Relaxed surfaces of Rb3Ag3Bi2 (R-3m)

Miller indices refer to the conventional cell with roughly a = 6.4 Å, c = 22.9 Å. A slab's termination, or an adsorbate's site, needn't be the most stable one. Unless it was free, the lattice is the bulk crystal's, which may come from another functional.

A (10-11) slab (9 Ag, 6 Bi and 9 Rb atoms), relaxed in r2SCAN+rVV10 with the first 11 atoms held:
24
Lattice="6.3663 0 0 -3.1832 7.9242 0 0 0 31.5402" pbc="T T F"
Rb 0 6.484 12.864
Ag 3.183 4.601 13.313
Rb 0 2.718 13.762
Bi 3.183 7.073 14.613
Rb 3.183 1.279 15.995
Ag -1.592 5.241 15.995
Ag 1.592 5.241 15.995
Bi 0 3.409 17.376
Rb 3.183 7.763 18.227
Ag 0 5.88 18.676
Rb 3.183 3.997 19.125
Rb 3.183 1.924 8.094
Ag 0 3.142 8.724
Bi 0 5.868 9.196
Rb 3.183 7.712 10.642
Ag 1.697 4.169 10.705
Ag 4.669 4.169 10.705
Bi 3.183 2.121 11.923
Bi 3.183 0.447 20.019
Ag -1.674 6.441 21.144
Ag 1.674 6.441 21.144
Rb 0 2.666 21.479
Bi 3.183 4.829 22.826
Rb 0 6.688 24.05
